Relaxed surfaces of YMnO3 (Pnma)

Miller indices refer to the conventional cell with roughly a = 5.8 Å, b = 7.4 Å, c = 5.2 Å. A slab's termination, or an adsorbate's site, needn't be the most stable one. Unless it was free, the lattice is the bulk crystal's, which may come from another functional.

A (100) slab with H added as an adsorbate (1 H, 8 Mn, 24 O and 8 Y atoms, net moment 33 μB), relaxed in r2SCAN+U with the first 12 atoms held:
41
Lattice="5.2787 0 0 0 7.3877 0 0 0 26.0709" pbc="T T F"
O 0.907 3.877 6.594
O 0.907 7.206 6.595
Y 0.094 1.848 7.151
O 3.171 5.542 7.161
Mn 2.551 3.77 7.46
Mn 2.551 7.314 7.46
O 2.194 1.848 7.611
Y 0.015 5.541 7.802
O 4.172 0.38 8.436
O 4.172 3.316 8.435
O 1.609 4.086 9.344
O 1.609 7 9.345
Y 2.788 1.849 9.863
O 4.693 5.536 10.078
Mn 0.022 3.707 10.322
Mn 0.022 7.377 10.321
O 0.617 1.853 10.515
Y 2.578 5.54 10.815
O 3.747 0.401 11.362
O 3.747 3.287 11.371
O 1.103 4.089 12.192
O 1.1 6.995 12.174
Y 5.204 1.849 12.762
O 3.254 5.539 13.039
Mn 2.647 0.014 13.263
Mn 2.655 3.692 13.265
O 2.048 1.855 13.534
Y 0.158 5.551 13.609
O 4.235 0.363 14.252
O 4.249 3.355 14.267
O 1.45 6.881 15.02
O 1.442 4.147 15.067
Y 2.683 1.855 15.811
Mn 5.202 0.086 16.149
Mn 5.226 3.627 16.141
O 0.631 1.883 16.513
Y 2.504 5.558 16.517
O 3.443 0.083 16.941
O 3.518 3.635 16.917
O 0.406 5.463 17.285
H 0.021 5.421 18.165

A (100) slab with H added as an adsorbate (1 H, 8 Mn, 24 O and 8 Y atoms, net moment 33 μB), relaxed in r2SCAN+U with the first 12 atoms held:
41
Lattice="5.2787 0 0 0 7.3877 0 0 0 26.0709" pbc="T T F"
O 0.907 3.877 6.594
O 0.907 7.206 6.595
Y 0.094 1.848 7.151
O 3.171 5.542 7.161
Mn 2.551 3.77 7.46
Mn 2.551 7.314 7.46
O 2.194 1.848 7.611
Y 0.015 5.541 7.802
O 4.172 0.38 8.436
O 4.172 3.316 8.435
O 1.609 4.086 9.344
O 1.609 7 9.345
Y 2.786 1.853 9.855
O 4.695 5.541 10.076
Mn 0.022 3.715 10.327
Mn 0.023 7.372 10.32
O 0.608 1.851 10.498
Y 2.576 5.537 10.824
O 3.738 0.408 11.344
O 3.74 3.299 11.363
O 1.104 4.095 12.23
O 1.089 6.983 12.217
Y 5.199 1.847 12.739
O 3.284 5.564 13.036
Mn 2.669 0.017 13.214
Mn 2.662 3.693 13.263
O 2.035 1.835 13.477
Y 0.155 5.549 13.743
O 4.226 0.407 14.244
O 4.242 3.287 14.265
O 1.657 4.149 15.074
O 1.512 7.038 15.14
Y 2.589 1.784 15.712
O 4.785 5.564 16.003
Mn 5.215 3.562 16.098
Mn 5.165 0.072 16.161
Y 2.68 5.627 16.401
O 0.577 1.768 16.559
O 3.489 0.236 17.024
O 3.284 3.496 17.257
H 3.466 3.065 18.097

A (100) slab (8 Mn, 24 O and 8 Y atoms, net moment 32 μB), relaxed in r2SCAN+U with the first 12 atoms held:
40
Lattice="5.2787 0 0 0 7.3877 0 0 0 26.0709" pbc="T T F"
O 0.907 3.877 6.594
O 0.907 7.206 6.595
Y 0.094 1.848 7.151
O 3.171 5.542 7.161
Mn 2.551 3.77 7.46
Mn 2.551 7.314 7.46
O 2.194 1.848 7.611
Y 0.015 5.541 7.802
O 4.172 0.38 8.436
O 4.172 3.316 8.435
O 1.609 4.086 9.344
O 1.609 7 9.345
Y 2.786 1.848 9.857
O 4.695 5.542 10.081
Mn 0.021 3.712 10.32
Mn 0.021 7.373 10.32
O 0.606 1.849 10.496
Y 2.574 5.542 10.825
O 3.739 0.396 11.35
O 3.738 3.299 11.35
O 1.098 4.09 12.217
O 1.098 6.994 12.217
Y 5.213 1.849 12.742
O 3.247 5.542 13.069
Mn 2.66 0.018 13.247
Mn 2.66 3.679 13.247
O 2.056 1.848 13.486
Y 0.147 5.542 13.711
O 4.248 0.392 14.224
O 4.248 3.305 14.224
O 1.534 4.075 15.131
O 1.535 7.009 15.13
Y 2.657 1.848 15.766
O 4.834 5.542 15.957
Mn 5.193 0.077 16.107
Mn 5.193 3.621 16.108
O 0.534 1.848 16.405
Y 2.736 5.542 16.419
O 3.549 0.184 16.974
O 3.548 3.512 16.973
